Relaxed point defects in BaSr2Mg2Cu2P4 (P-3)

Each is one defect in a periodic cell, named by the atoms that it adds and removes. Nearby atoms may have rearranged, and its site needn't be the most stable one. Unless it was free, the lattice is the bulk crystal's, which may come from another functional.

Ba in place of one P atom (Ba10Cu18Mg18P35Sr18, charge +4, atomic moments summing to 0.3 μB), loosely relaxed in r2SCAN:
99
Lattice="10.9696 6.3333 0 0 12.6667 0 0 0 16.1046" pbc="T T T"
Mg 8.526 6.317 0.845
Mg 1.203 2.135 0.876
Mg 4.902 4.242 0.868
Mg 1.226 6.319 0.886
Mg 4.862 8.458 0.874
Mg 1.233 10.578 0.875
Mg 8.562 10.581 0.878
Mg 4.882 12.65 0.902
Mg 8.512 14.797 0.872
P 9.73 8.427 1.647
P 2.483 4.236 1.668
P 6.074 6.375 1.655
P 2.418 8.423 1.681
P 6.143 10.555 1.692
P 2.424 12.714 1.698
P 9.756 12.717 1.671
P 6.074 14.759 1.67
P 9.789 16.885 1.651
Sr 3.636 2.208 3.535
Sr 10.875 6.339 3.522
Sr 7.352 8.386 3.529
Ba 7.336 4.269 3.602
Sr 0.006 8.447 3.63
Ba 3.613 10.471 3.563
Sr 7.42 12.689 3.551
Ba 0.018 4.228 3.653
Sr 3.661 6.331 3.654
Cu 1.813 12.661 5.783
Cu 9.822 12.712 5.841
Cu 6.338 15.127 5.83
P 1.27 2.161 5.906
Cu 2.457 4.238 5.865
P 4.842 4.19 5.899
P 1.225 6.361 5.891
Cu 6.152 6.381 5.892
P 8.524 6.353 5.865
Cu 2.408 8.429 5.876
P 4.858 8.439 5.91
Cu 9.696 8.418 5.875
Cu 6.433 10.035 5.854
P 1.213 10.482 5.894
P 8.6 10.562 5.879
P 8.62 14.776 5.88
Cu 9.761 16.917 5.874
Ba 4.696 12.512 6.576
Sr 0.011 4.237 8.081
Sr 7.34 4.267 8.117
Ba 3.66 6.315 8.104
Sr 10.96 14.765 8.123
Ba 10.893 6.332 8.167
Sr 7.352 8.377 8.207
Ba 7.628 12.673 8.203
Sr 3.491 2.426 8.323
Sr 3.448 10.169 8.379
Cu 4.863 12.645 10.033
P 6.044 10.565 10.083
P 2.482 12.637 10.097
P 6.092 14.79 10.094
P 9.764 8.48 10.25
Cu 1.153 2.156 10.274
P 2.376 4.268 10.29
Cu 4.947 4.256 10.276
Cu 1.2 6.309 10.3
P 6.117 6.307 10.265
Cu 8.517 6.31 10.3
P 2.411 8.39 10.346
Cu 4.884 8.39 10.303
Cu 8.596 10.533 10.266
Cu 1.172 10.55 10.299
P 9.803 12.643 10.279
Cu 8.517 14.845 10.27
P 9.713 16.892 10.261
Sr 7.312 4.23 12.438
Sr 3.651 6.324 12.446
Sr 10.964 6.348 12.422
Ba 7.31 8.474 12.407
Sr 3.656 10.566 12.416
Sr 7.303 12.674 12.394
Ba 3.665 14.759 12.381
Ba 10.948 14.78 12.443
Sr 0.001 4.233 12.458
P 1.19 2.118 14.374
P 4.9 4.245 14.366
P 1.236 6.304 14.399
P 8.542 6.308 14.357
P 4.835 8.467 14.376
P 1.248 10.602 14.375
P 8.552 10.604 14.376
P 4.891 12.627 14.375
P 8.475 14.785 14.375
Mg 2.463 4.214 15.14
Mg 6.086 6.361 15.127
Mg 2.42 8.446 15.141
Mg 9.734 8.445 15.128
Mg 9.752 12.701 15.146
Mg 6.065 14.763 15.147
Mg 9.766 16.883 15.131
Mg 6.115 10.554 15.154
Mg 2.448 12.697 15.151

Ba in place of one Cu atom (Ba10Cu17Mg18P36Sr18, charge +1), loosely relaxed in r2SCAN:
99
Lattice="10.9696 6.3333 0 0 12.6667 0 0 0 16.1046" pbc="T T T"
Mg 1.194 2.127 0.939
Mg 4.894 4.235 0.903
Mg 1.231 6.309 0.896
Mg 8.52 6.31 0.913
Mg 4.853 8.457 0.906
Mg 1.237 10.571 0.928
Mg 8.551 10.561 0.896
Mg 4.869 12.643 0.932
Mg 8.509 14.797 0.891
P 9.748 12.703 1.638
P 2.482 4.223 1.688
P 6.067 6.373 1.683
P 2.412 8.414 1.683
P 9.715 8.412 1.694
P 6.132 10.546 1.678
P 2.413 12.708 1.728
P 6.07 14.752 1.663
P 9.784 16.886 1.678
Sr 7.415 12.674 3.616
Sr 10.925 14.73 3.642
Sr 3.68 2.139 3.678
Sr 3.646 6.35 3.712
Sr 10.926 6.336 3.697
Sr 7.298 8.453 3.688
Ba 3.652 10.545 3.696
Ba 10.95 10.576 3.681
Ba 7.307 16.872 3.684
P 5.207 12.736 5.576
P 8.478 6.369 5.844
P 0.993 10.314 5.757
Cu 6.128 10.535 5.842
Cu 6.142 14.831 5.848
Cu 9.656 16.841 5.844
P 1.139 2.303 5.899
P 4.859 4.221 5.884
Cu 2.431 4.284 5.875
P 1.202 6.364 5.889
Cu 6.085 6.362 5.872
Cu 2.396 8.427 5.882
P 4.892 8.455 5.913
Cu 9.677 8.485 5.866
P 8.512 10.536 5.893
Cu 9.755 12.698 5.886
P 8.54 14.786 5.914
Ba 2.573 12.544 6.677
Sr 7.327 8.461 8.045
Sr 10.942 10.595 8.028
Ba 7.305 12.673 8.031
Sr 10.941 14.763 8.05
Sr 7.309 16.882 8.02
Ba 3.64 6.333 8.054
Ba 10.671 6.341 8.129
Sr 3.784 2.432 8.213
Sr 3.844 10.17 8.317
P 2.464 12.643 10.014
Cu 1.2 2.137 10.151
P 6.116 6.308 10.241
P 9.763 8.494 10.247
Cu 1.235 10.559 10.159
Cu 8.563 10.57 10.24
Cu 4.854 12.647 10.152
P 9.76 12.654 10.218
P 6.122 14.817 10.241
Cu 8.518 14.794 10.231
P 9.712 16.884 10.246
P 2.4 4.251 10.252
Cu 4.944 4.272 10.287
Cu 1.192 6.312 10.253
Cu 8.466 6.301 10.28
P 2.443 8.438 10.286
Cu 4.925 8.363 10.336
P 6.102 10.558 10.251
Ba 3.631 2.098 12.379
Sr 0.005 4.226 12.403
Sr 3.633 6.312 12.421
Sr 10.959 6.331 12.388
Ba 7.331 8.46 12.424
Sr 3.661 10.547 12.417
Sr 7.313 12.665 12.381
Ba 10.961 14.783 12.399
Sr 7.322 16.874 12.427
P 1.175 2.105 14.395
P 4.891 4.244 14.373
P 1.237 6.296 14.382
P 8.55 6.295 14.387
P 4.83 8.449 14.377
P 1.246 10.601 14.385
P 8.558 10.589 14.383
P 4.879 12.625 14.385
P 8.486 14.781 14.378
Mg 9.756 12.691 15.143
Mg 2.451 4.201 15.159
Mg 6.089 6.353 15.155
Mg 2.412 8.439 15.159
Mg 9.731 8.432 15.169
Mg 6.112 10.544 15.159
Mg 2.435 12.693 15.185
Mg 6.067 14.761 15.154
Mg 9.772 16.877 15.159

Sr in place of one P atom (Ba9Cu18Mg18P35Sr19, charge +1), relaxed in r2SCAN:
99
Lattice="10.9696 6.3333 0 0 12.6667 0 0 0 16.1046" pbc="T T T"
Mg 0.071 4.079 0.059
Mg 4.792 12.542 0.847
Mg 4.881 8.401 0.948
Mg 1.391 10.601 0.868
Mg 4.936 4.198 0.962
Mg 8.539 6.26 0.959
Mg 1.324 6.436 1.013
Mg 8.371 10.556 1.008
Mg 8.523 14.772 0.955
Sr 1.524 1.492 1.251
P 2.455 4.226 1.673
P 6.109 6.32 1.723
P 2.47 8.47 1.722
P 9.691 8.455 1.66
P 6.042 10.522 1.729
P 9.79 12.608 1.656
P 6.013 14.652 1.707
P 9.908 16.897 1.709
Sr 3.682 6.337 3.78
Sr 0.029 8.422 3.756
Sr 7.285 8.429 3.757
Ba 10.968 10.545 3.8
Ba 3.638 10.574 3.785
Sr 7.299 12.627 3.779
Ba 7.33 16.857 3.761
Sr 3.799 14.842 3.944
Sr 10.825 18.894 3.994
Cu 2.448 12.699 5.807
P 1.242 2.098 5.899
Cu 2.45 4.2 5.927
P 4.888 4.189 5.933
P 1.209 6.334 5.904
Cu 6.105 6.34 5.906
P 8.49 6.331 5.944
Cu 2.417 8.413 5.905
P 4.897 8.428 5.893
Cu 9.703 8.439 5.927
P 1.193 10.479 5.941
Cu 6.111 10.509 5.904
P 8.511 10.504 5.893
P 4.885 12.667 5.932
Cu 9.768 12.656 5.904
P 8.573 14.732 5.911
Cu 6.127 14.747 5.952
Cu 9.763 16.775 5.952
Sr 3.659 10.542 8.038
Sr 0.015 4.193 8.063
Ba 3.679 6.31 8.07
Sr 0.027 8.398 8.097
Sr 7.318 8.413 8.085
Ba 0.034 12.639 8.071
Ba 7.34 12.621 8.075
Sr 3.669 14.729 8.086
Sr 7.334 16.865 8.068
Cu 1.235 2.095 10.224
P 2.443 4.188 10.225
Cu 4.938 4.186 10.215
Cu 1.244 6.266 10.225
P 6.141 6.275 10.233
Cu 8.547 6.269 10.226
P 2.485 8.422 10.239
Cu 4.898 8.424 10.218
P 9.796 8.429 10.238
Cu 1.274 10.507 10.225
P 6.106 10.512 10.217
Cu 8.589 10.508 10.218
P 2.486 12.6 10.233
Cu 4.898 12.599 10.22
P 9.8 12.592 10.234
P 6.145 14.765 10.213
Cu 8.55 14.766 10.217
P 9.759 16.843 10.222
Sr 0.037 4.157 12.346
Sr 3.709 10.473 12.321
Sr 0.016 12.607 12.321
Sr 7.366 12.63 12.323
Ba 3.704 14.746 12.332
Sr 3.708 6.28 12.35
Ba 0.022 8.37 12.359
Ba 7.344 8.396 12.368
Sr 7.348 16.84 12.357
P 1.277 10.498 14.33
P 4.989 12.552 14.306
P 1.192 2.09 14.434
P 5 4.202 14.393
P 8.541 6.18 14.388
P 4.864 8.389 14.406
P 8.499 14.788 14.417
P 1.217 6.159 14.509
P 8.679 10.514 14.507
Mg 2.557 12.545 14.852
Mg 2.67 4.135 15.143
Mg 9.68 8.21 15.132
Mg 6.121 6.311 15.191
Mg 2.462 8.378 15.166
Mg 6.133 10.466 15.163
Mg 9.695 12.763 15.159
Mg 6.089 14.693 15.181
Mg 9.835 16.833 15.186

Sr in place of one P atom (Ba9Cu18Mg18P35Sr19, charge +3), relaxed in r2SCAN:
99
Lattice="10.9696 6.3333 0 0 12.6667 0 0 0 16.1046" pbc="T T T"
Mg 0.069 4.093 0.047
Mg 4.933 4.207 0.949
Mg 8.536 6.265 0.947
Mg 4.881 8.395 0.942
Mg 1.354 10.556 0.883
Mg 4.845 12.54 0.876
Mg 8.52 14.774 0.944
Mg 1.31 6.45 1.009
Mg 8.378 10.551 1.01
Sr 1.546 1.512 1.241
P 2.433 4.24 1.668
P 6.107 6.323 1.732
P 2.472 8.464 1.739
P 9.715 8.462 1.663
P 6.054 10.513 1.74
P 9.783 12.613 1.655
P 6.013 14.671 1.724
P 9.886 16.899 1.723
Ba -0.001 4.216 3.802
Sr 3.685 6.341 3.783
Sr 0.03 8.421 3.765
Sr 7.289 8.423 3.754
Ba 3.659 10.55 3.801
Sr 7.308 12.625 3.787
Ba 7.336 16.854 3.766
Sr 3.829 14.871 3.987
Sr 10.798 18.887 4.017
P 1.266 2.057 5.818
Cu 2.456 4.204 5.918
P 4.896 4.188 5.934
P 1.218 6.326 5.902
Cu 6.108 6.337 5.909
P 8.49 6.324 5.939
Cu 2.423 8.408 5.909
P 4.906 8.423 5.891
Cu 9.693 8.429 5.916
P 1.208 10.484 5.919
Cu 6.117 10.5 5.909
P 8.517 10.494 5.897
Cu 2.458 12.665 5.883
P 4.879 12.663 5.913
Cu 9.774 12.653 5.907
P 8.582 14.724 5.904
Cu 6.146 14.745 5.957
Cu 9.764 16.774 5.959
Sr 0.014 4.19 8.052
Ba 3.679 6.311 8.074
Sr 0.027 8.394 8.099
Sr 7.319 8.415 8.094
Sr 3.674 10.52 8.063
Ba 0.021 12.636 8.084
Ba 7.339 12.619 8.076
Sr 3.686 14.742 8.104
Sr 7.335 16.859 8.074
Cu 1.23 2.101 10.214
P 2.434 4.189 10.211
Cu 4.938 4.191 10.21
Cu 1.237 6.265 10.217
P 6.135 6.277 10.229
Cu 8.537 6.27 10.215
P 2.478 8.424 10.233
Cu 4.895 8.422 10.217
P 9.791 8.435 10.223
Cu 1.274 10.508 10.218
P 6.099 10.518 10.22
Cu 8.589 10.512 10.215
P 2.48 12.605 10.234
Cu 4.893 12.599 10.217
P 9.795 12.597 10.226
P 6.141 14.767 10.213
Cu 8.545 14.768 10.211
P 9.753 16.846 10.214
Sr 0.032 4.168 12.332
Sr 3.701 6.284 12.337
Sr 3.708 10.466 12.313
Sr 0.001 12.603 12.301
Sr 7.359 12.632 12.317
Ba 3.702 14.751 12.324
Ba 0.017 8.375 12.351
Ba 7.341 8.4 12.36
Sr 7.346 16.843 12.352
P 4.98 12.558 14.346
P 4.992 4.203 14.385
P 8.547 6.19 14.381
P 4.863 8.387 14.399
P 1.266 10.497 14.35
P 8.492 14.786 14.407
P 1.199 2.102 14.459
P 1.204 6.162 14.505
P 8.687 10.511 14.507
Mg 2.553 12.524 14.862
Mg 2.668 4.168 15.133
Mg 9.681 8.216 15.13
Mg 6.122 6.314 15.181
Mg 2.464 8.376 15.17
Mg 6.135 10.458 15.17
Mg 9.686 12.77 15.15
Mg 6.09 14.71 15.176
Mg 9.814 16.835 15.18

Sr in place of one P atom (Ba9Cu18Mg18P35Sr19, charge -1), relaxed in r2SCAN:
99
Lattice="10.9696 6.3333 0 0 12.6667 0 0 0 16.1046" pbc="T T T"
Mg 1.202 2.136 0.883
Mg 4.898 4.24 0.89
Mg 1.226 6.318 0.892
Mg 8.535 6.311 0.897
Mg 4.852 8.465 0.898
Mg 1.243 10.578 0.894
Mg 8.564 10.576 0.886
Mg 4.874 12.65 0.913
Mg 8.513 14.803 0.892
P 2.418 12.719 1.639
P 2.476 4.232 1.667
P 6.073 6.374 1.661
P 2.409 8.414 1.668
P 9.737 8.429 1.663
P 6.146 10.554 1.654
P 9.755 12.717 1.662
P 6.072 14.759 1.662
P 9.798 16.885 1.671
Sr 3.624 2.171 3.634
Sr 10.954 6.353 3.637
Sr 7.34 8.415 3.588
Ba 3.619 10.508 3.621
Sr 7.408 12.68 3.597
Ba 0.018 4.25 3.719
Ba 7.328 4.256 3.686
Sr 3.659 6.354 3.707
Sr 0.019 8.463 3.689
Cu 6.408 10.057 5.817
Cu 2.042 12.692 5.775
P 8.595 14.838 5.842
P 1.226 2.153 5.888
Cu 2.474 4.235 5.896
P 4.886 4.247 5.859
P 1.209 6.382 5.874
Cu 6.108 6.405 5.884
P 8.516 6.38 5.86
P 4.855 8.447 5.909
Cu 2.404 8.455 5.898
Cu 9.706 8.457 5.893
P 1.226 10.537 5.913
P 8.575 10.571 5.855
Cu 9.772 12.749 5.894
Cu 6.238 14.997 5.905
Cu 9.803 16.905 5.877
Sr 4.852 12.319 6.153
Sr 7.328 4.24 8.063
Ba 3.645 6.313 8.08
Ba 10.94 6.351 8.093
Sr 10.963 10.571 8.069
Ba 7.416 12.697 8.134
Sr 10.943 14.766 8.092
Sr 3.608 2.23 8.171
Sr 7.341 8.422 8.168
Sr 3.524 10.367 8.287
Cu 4.818 12.625 9.957
Cu 1.183 2.125 10.242
P 6.109 6.309 10.244
Cu 8.523 6.314 10.232
Cu 8.55 10.55 10.229
P 6.112 14.816 10.226
Cu 8.509 14.826 10.245
P 2.393 4.234 10.253
Cu 4.935 4.238 10.253
Cu 1.197 6.309 10.257
P 2.425 8.431 10.292
Cu 4.874 8.427 10.27
P 9.764 8.481 10.26
P 6.064 10.544 10.256
Cu 1.178 10.565 10.267
P 2.403 12.641 10.283
P 9.768 12.645 10.254
P 9.707 16.896 10.253
Sr 7.267 12.657 12.325
Ba 3.669 14.74 12.338
Sr 7.316 4.223 12.388
Sr 3.649 6.322 12.376
Sr 10.956 6.338 12.381
Ba 7.313 8.439 12.384
Sr 3.659 10.581 12.36
Sr 10.962 10.552 12.383
Ba 10.952 14.774 12.383
P 1.18 2.126 14.375
P 4.899 4.25 14.375
P 1.233 6.299 14.382
P 8.545 6.296 14.393
P 4.83 8.453 14.38
P 1.24 10.587 14.377
P 8.557 10.593 14.379
P 4.889 12.627 14.385
P 8.483 14.785 14.382
Mg 2.459 4.21 15.138
Mg 6.088 6.359 15.146
Mg 2.416 8.441 15.142
Mg 9.734 8.437 15.145
Mg 6.113 10.546 15.147
Mg 2.435 12.693 15.142
Mg 9.747 12.696 15.139
Mg 6.068 14.76 15.146
Mg 9.773 16.877 15.15

Sr in place of one P atom (Ba9Cu18Mg18P35Sr19, charge +2, atomic moments summing to 0.3 μB), loosely relaxed in r2SCAN:
99
Lattice="10.9696 6.3333 0 0 12.6667 0 0 0 16.1046" pbc="T T T"
Mg 0.077 4.073 0.063
Mg 1.393 10.589 0.848
Mg 4.794 12.527 0.837
Mg 4.878 8.403 0.949
Mg 8.52 14.778 0.944
Mg 4.931 4.197 0.954
Mg 8.541 6.264 0.953
Mg 1.316 6.444 1.007
Mg 8.376 10.551 1.01
Sr 1.56 1.476 1.272
P 2.432 4.236 1.669
P 6.104 6.322 1.733
P 2.466 8.467 1.732
P 9.712 8.466 1.662
P 6.052 10.523 1.734
P 9.785 12.612 1.657
P 6.004 14.657 1.715
P 9.906 16.904 1.715
Ba 0.002 4.208 3.812
Sr 3.681 6.346 3.79
Sr 0.035 8.428 3.765
Sr 7.282 8.431 3.762
Ba 3.624 10.608 3.766
Sr 7.296 12.626 3.787
Ba 7.335 16.851 3.766
Sr 3.787 14.835 3.993
Sr 10.842 18.904 4.03
P 1.242 2.103 5.939
Cu 2.455 4.207 5.937
P 4.892 4.19 5.934
P 1.216 6.336 5.899
Cu 6.106 6.34 5.905
P 8.49 6.328 5.946
Cu 2.424 8.42 5.906
P 4.899 8.432 5.891
Cu 9.699 8.436 5.939
P 1.199 10.477 5.946
Cu 6.107 10.508 5.906
P 8.509 10.5 5.891
Cu 2.45 12.694 5.86
P 4.888 12.664 5.945
Cu 9.773 12.655 5.903
P 8.577 14.726 5.902
Cu 6.133 14.747 5.957
Cu 9.762 16.776 5.962
Sr 3.664 10.537 8.045
Sr 0.014 4.194 8.061
Ba 3.68 6.313 8.068
Sr 0.028 8.394 8.095
Sr 7.317 8.415 8.086
Ba 0.028 12.635 8.08
Ba 7.344 12.621 8.073
Sr 3.672 14.735 8.094
Sr 7.332 16.864 8.067
Cu 1.232 2.099 10.217
P 2.44 4.192 10.222
Cu 4.936 4.189 10.209
Cu 1.242 6.266 10.219
P 6.136 6.276 10.227
Cu 8.541 6.271 10.216
P 2.481 8.423 10.231
Cu 4.893 8.427 10.212
P 9.791 8.431 10.233
Cu 1.273 10.506 10.22
P 6.102 10.515 10.211
Cu 8.587 10.509 10.214
P 2.481 12.601 10.235
Cu 4.895 12.599 10.215
P 9.798 12.592 10.222
P 6.143 14.768 10.211
Cu 8.547 14.769 10.207
P 9.753 16.846 10.216
Sr 0.038 4.159 12.333
Sr 3.703 6.283 12.337
Ba 0.012 8.366 12.348
Sr 3.708 10.471 12.314
Sr 0.013 12.602 12.306
Sr 7.366 12.63 12.31
Ba 3.699 14.745 12.325
Ba 7.34 8.399 12.36
Sr 7.348 16.84 12.351
P 1.27 10.486 14.301
P 4.995 12.546 14.288
P 1.2 2.091 14.443
P 4.993 4.195 14.386
P 8.548 6.186 14.382
P 4.865 8.383 14.401
P 8.497 14.783 14.408
P 1.21 6.154 14.502
P 8.692 10.509 14.506
Mg 2.566 12.513 14.895
Mg 2.666 4.147 15.135
Mg 9.69 8.211 15.131
Mg 6.122 6.308 15.187
Mg 2.46 8.379 15.163
Mg 6.135 10.464 15.164
Mg 9.693 12.764 15.153
Mg 6.089 14.69 15.171
Mg 9.833 16.832 15.176

Sr in place of one Cu atom (Ba9Cu17Mg18P36Sr19, charge +1), relaxed in r2SCAN:
99
Lattice="10.9696 6.3333 0 0 12.6667 0 0 0 16.1046" pbc="T T T"
Mg 1.192 2.124 0.933
Mg 4.889 4.232 0.91
Mg 1.224 6.309 0.908
Mg 8.522 6.31 0.915
Mg 4.851 8.454 0.912
Mg 1.236 10.571 0.928
Mg 8.547 10.567 0.908
Mg 4.869 12.641 0.933
Mg 8.505 14.793 0.9
P 2.474 4.215 1.692
P 6.07 6.37 1.683
P 2.409 8.415 1.688
P 9.716 8.414 1.695
P 6.128 10.544 1.686
P 2.413 12.709 1.724
P 9.739 12.707 1.663
P 6.066 14.749 1.676
P 9.783 16.882 1.685
Sr 3.679 2.139 3.692
Ba 7.297 4.222 3.694
Sr 3.647 6.335 3.711
Sr 10.926 6.328 3.702
Sr 7.301 8.448 3.69
Ba 3.653 10.54 3.713
Ba 10.951 10.583 3.699
Sr 7.364 12.663 3.664
Sr 10.945 14.744 3.67
P 5.115 12.711 5.69
P 8.484 6.364 5.846
P 1.048 10.348 5.813
Cu 6.134 10.523 5.85
P 1.151 2.275 5.905
P 4.862 4.214 5.884
Cu 2.435 4.273 5.88
P 1.201 6.356 5.889
Cu 6.09 6.356 5.869
Cu 2.402 8.407 5.88
P 4.9 8.443 5.898
Cu 9.681 8.48 5.87
P 8.511 10.531 5.891
Cu 9.755 12.696 5.885
Cu 6.128 14.816 5.857
P 8.541 14.782 5.899
Cu 9.681 16.839 5.852
Sr 2.508 12.594 6.659
Sr 7.324 8.457 8.049
Sr 10.947 10.593 8.026
Ba 7.315 12.671 8.037
Sr 7.312 16.885 8.021
Ba 3.649 6.334 8.054
Ba 10.689 6.342 8.126
Sr 10.948 14.761 8.052
Sr 3.789 2.411 8.201
Sr 3.834 10.226 8.248
P 2.481 12.654 9.902
Cu 1.201 2.145 10.136
Cu 1.25 10.563 10.144
Cu 4.861 12.647 10.137
P 2.404 4.251 10.25
Cu 1.201 6.316 10.245
P 6.116 6.313 10.24
P 9.765 8.493 10.24
P 6.099 10.556 10.242
Cu 8.564 10.57 10.238
P 9.765 12.656 10.221
P 6.126 14.821 10.239
Cu 8.521 14.798 10.231
P 9.718 16.888 10.245
Cu 4.945 4.271 10.281
Cu 8.47 6.301 10.272
Cu 4.92 8.386 10.304
P 2.456 8.453 10.266
Sr 0.001 4.223 12.395
Sr 3.643 6.325 12.412
Sr 10.957 6.339 12.377
Ba 7.329 8.45 12.411
Ba 0.004 8.455 12.383
Sr 3.664 10.545 12.399
Sr 7.309 12.672 12.377
Ba 3.637 14.75 12.361
Sr 7.316 16.877 12.422
P 1.176 2.109 14.387
P 4.889 4.239 14.373
P 1.232 6.295 14.387
P 8.549 6.293 14.387
P 4.832 8.453 14.381
P 1.248 10.6 14.379
P 8.558 10.59 14.388
P 4.876 12.623 14.383
P 8.488 14.785 14.382
Mg 2.451 4.203 15.163
Mg 6.086 6.35 15.156
Mg 2.412 8.437 15.162
Mg 9.731 8.432 15.169
Mg 6.112 10.547 15.165
Mg 2.433 12.694 15.18
Mg 9.751 12.693 15.155
Mg 6.065 14.757 15.157
Mg 9.774 16.877 15.163

Mg in place of one P atom (Ba9Cu18Mg19P35Sr18, charge +1, atomic moments summing to 0.7 μB), loosely relaxed in r2SCAN:
99
Lattice="10.9696 6.3333 0 0 12.6667 0 0 0 16.1046" pbc="T T T"
Mg 1.195 2.126 0.902
Mg 4.898 4.24 0.896
Mg 1.221 6.313 0.899
Mg 8.531 6.312 0.895
Mg 4.858 8.458 0.901
Mg 1.24 10.571 0.902
Mg 8.56 10.562 0.898
Mg 4.876 12.645 0.93
Mg 8.513 14.795 0.902
P 2.476 4.231 1.677
P 6.076 6.374 1.688
P 2.413 8.413 1.691
P 9.726 8.412 1.687
P 6.142 10.545 1.688
P 2.416 12.704 1.689
P 9.748 12.705 1.678
P 6.072 14.756 1.689
P 9.796 16.885 1.686
Sr 3.605 2.167 3.616
Sr 7.39 12.653 3.63
Ba 0.004 4.213 3.707
Ba 7.33 4.235 3.664
Sr 3.65 6.337 3.704
Sr 10.959 6.347 3.672
Sr 7.326 8.435 3.664
Ba 3.648 10.516 3.677
Sr 10.967 14.769 3.677
P 1.226 2.119 5.899
Cu 2.449 4.205 5.891
P 4.845 4.182 5.891
P 1.201 6.349 5.887
P 8.515 6.34 5.89
Cu 6.126 6.375 5.891
Cu 2.397 8.429 5.89
P 4.882 8.403 5.897
Cu 9.723 8.433 5.891
Cu 6.228 10.326 5.894
P 1.184 10.496 5.89
P 8.545 10.511 5.887
Cu 2.189 12.674 5.882
Mg 4.844 12.677 5.913
Cu 9.773 12.698 5.885
P 8.572 14.768 5.896
Cu 6.244 15.019 5.894
Cu 9.763 16.891 5.893
Sr 7.322 4.25 8.108
Ba 3.646 6.325 8.083
Ba 10.956 6.338 8.104
Sr 0.003 8.434 8.108
Sr 7.326 8.43 8.123
Sr 3.614 10.481 8.143
Sr 10.964 10.55 8.053
Ba 7.367 12.644 8.111
Sr 3.592 2.171 8.176
P 2.398 4.235 10.228
Cu 4.917 4.231 10.243
Cu 1.204 6.309 10.241
P 6.108 6.315 10.234
P 2.447 8.463 10.236
P 9.765 8.478 10.233
Cu 8.566 10.549 10.243
P 6.065 10.555 10.225
Cu 4.854 12.644 10.172
P 9.776 12.644 10.229
P 6.112 14.809 10.215
Cu 8.514 14.812 10.235
P 9.719 16.893 10.223
Cu 1.186 2.138 10.258
Cu 8.521 6.317 10.253
Cu 4.869 8.456 10.25
Cu 1.229 10.558 10.252
P 2.436 12.644 10.252
Sr 0.003 4.228 12.406
Sr 3.651 6.328 12.385
Ba 7.308 8.462 12.394
Sr 3.663 10.568 12.396
Sr 0.001 12.662 12.391
Sr 7.299 12.663 12.372
Ba 3.661 14.779 12.383
Ba 10.96 14.785 12.392
Sr 7.316 16.886 12.404
P 1.178 2.116 14.386
P 4.901 4.256 14.38
P 1.236 6.301 14.385
P 8.547 6.298 14.384
P 4.832 8.452 14.385
P 1.245 10.591 14.386
P 8.558 10.591 14.384
P 4.892 12.63 14.396
P 8.486 14.783 14.386
Mg 2.459 4.21 15.145
Mg 9.751 12.694 15.147
Mg 6.092 6.36 15.152
Mg 2.417 8.439 15.151
Mg 9.731 8.435 15.152
Mg 6.115 10.546 15.158
Mg 2.443 12.692 15.161
Mg 6.069 14.766 15.16
Mg 9.771 16.876 15.151

Mg in place of one P atom (Ba9Cu18Mg19P35Sr18, charge +3), relaxed in r2SCAN:
99
Lattice="10.9696 6.3333 0 0 12.6667 0 0 0 16.1046" pbc="T T T"
Mg 0.083 4.073 0.044
Mg 4.943 4.198 0.948
Mg 8.542 6.249 0.946
Mg 4.874 8.41 0.949
Mg 1.251 10.57 0.891
Mg 4.901 12.619 0.885
Mg 8.533 14.741 0.949
Mg 1.441 1.702 1.041
Mg 1.331 6.412 1.014
Mg 8.408 10.507 1.017
P 2.423 4.097 1.636
P 9.852 8.399 1.638
P 6.101 6.336 1.73
P 2.455 8.476 1.742
P 6.061 10.528 1.745
P 9.806 12.575 1.657
P 6.055 14.69 1.733
P 9.839 16.861 1.732
Ba 0.026 4.172 3.797
Sr 3.69 6.323 3.803
Sr 0.022 8.413 3.774
Sr 7.309 8.412 3.773
Ba 3.664 10.548 3.819
Sr 7.322 12.627 3.797
Ba 7.329 16.856 3.773
Sr 3.734 2.165 3.884
Sr 10.879 6.288 3.91
P 1.267 2.065 5.89
Cu 2.463 4.188 5.916
P 4.883 4.175 5.906
P 1.22 6.32 5.894
Cu 6.115 6.33 5.904
P 8.513 6.324 5.909
Cu 2.415 8.406 5.904
P 4.909 8.42 5.887
Cu 9.711 8.422 5.917
P 1.207 10.493 5.896
Cu 6.125 10.5 5.904
P 8.526 10.491 5.893
Cu 9.779 12.647 5.903
Cu 2.455 12.667 5.895
P 4.872 12.667 5.894
Cu 6.112 14.745 5.921
P 8.579 14.727 5.903
Cu 9.768 16.8 5.923
Sr 0.017 4.189 8.057
Ba 3.679 6.305 8.073
Sr 0.021 8.399 8.091
Sr 7.325 8.412 8.094
Sr 3.674 10.52 8.062
Ba 0.014 12.631 8.08
Ba 7.337 12.624 8.07
Sr 3.684 14.745 8.098
Sr 7.336 16.852 8.061
Cu 1.228 2.101 10.222
P 2.434 4.191 10.228
Cu 4.937 4.191 10.212
Cu 1.234 6.268 10.224
P 6.136 6.278 10.224
Cu 8.537 6.267 10.217
P 2.479 8.43 10.235
Cu 4.89 8.432 10.22
P 9.791 8.435 10.236
Cu 1.275 10.511 10.218
P 6.094 10.522 10.23
Cu 8.587 10.516 10.223
P 2.477 12.606 10.235
Cu 4.888 12.599 10.218
P 9.792 12.6 10.24
P 6.139 14.765 10.221
Cu 8.547 14.762 10.219
P 9.753 16.844 10.223
Sr 0.03 4.173 12.342
Sr 3.703 6.291 12.341
Sr 3.691 10.494 12.345
Sr 0.006 12.604 12.307
Sr 7.347 12.63 12.328
Ba 3.695 14.742 12.331
Sr 7.344 16.838 12.345
Ba 0.028 8.383 12.361
Ba 7.335 8.399 12.361
P 5.002 4.21 14.382
P 8.537 6.183 14.379
P 4.855 8.407 14.408
P 1.264 10.538 14.394
P 4.937 12.577 14.397
P 8.499 14.766 14.403
P 1.202 2.112 14.517
P 1.222 6.162 14.513
P 8.686 10.492 14.518
Mg 2.499 12.606 15.018
Mg 2.683 4.152 15.13
Mg 9.697 8.19 15.13
Mg 6.114 6.328 15.184
Mg 2.453 8.399 15.184
Mg 6.128 10.478 15.185
Mg 9.698 12.749 15.151
Mg 6.103 14.726 15.174
Mg 9.79 16.823 15.177
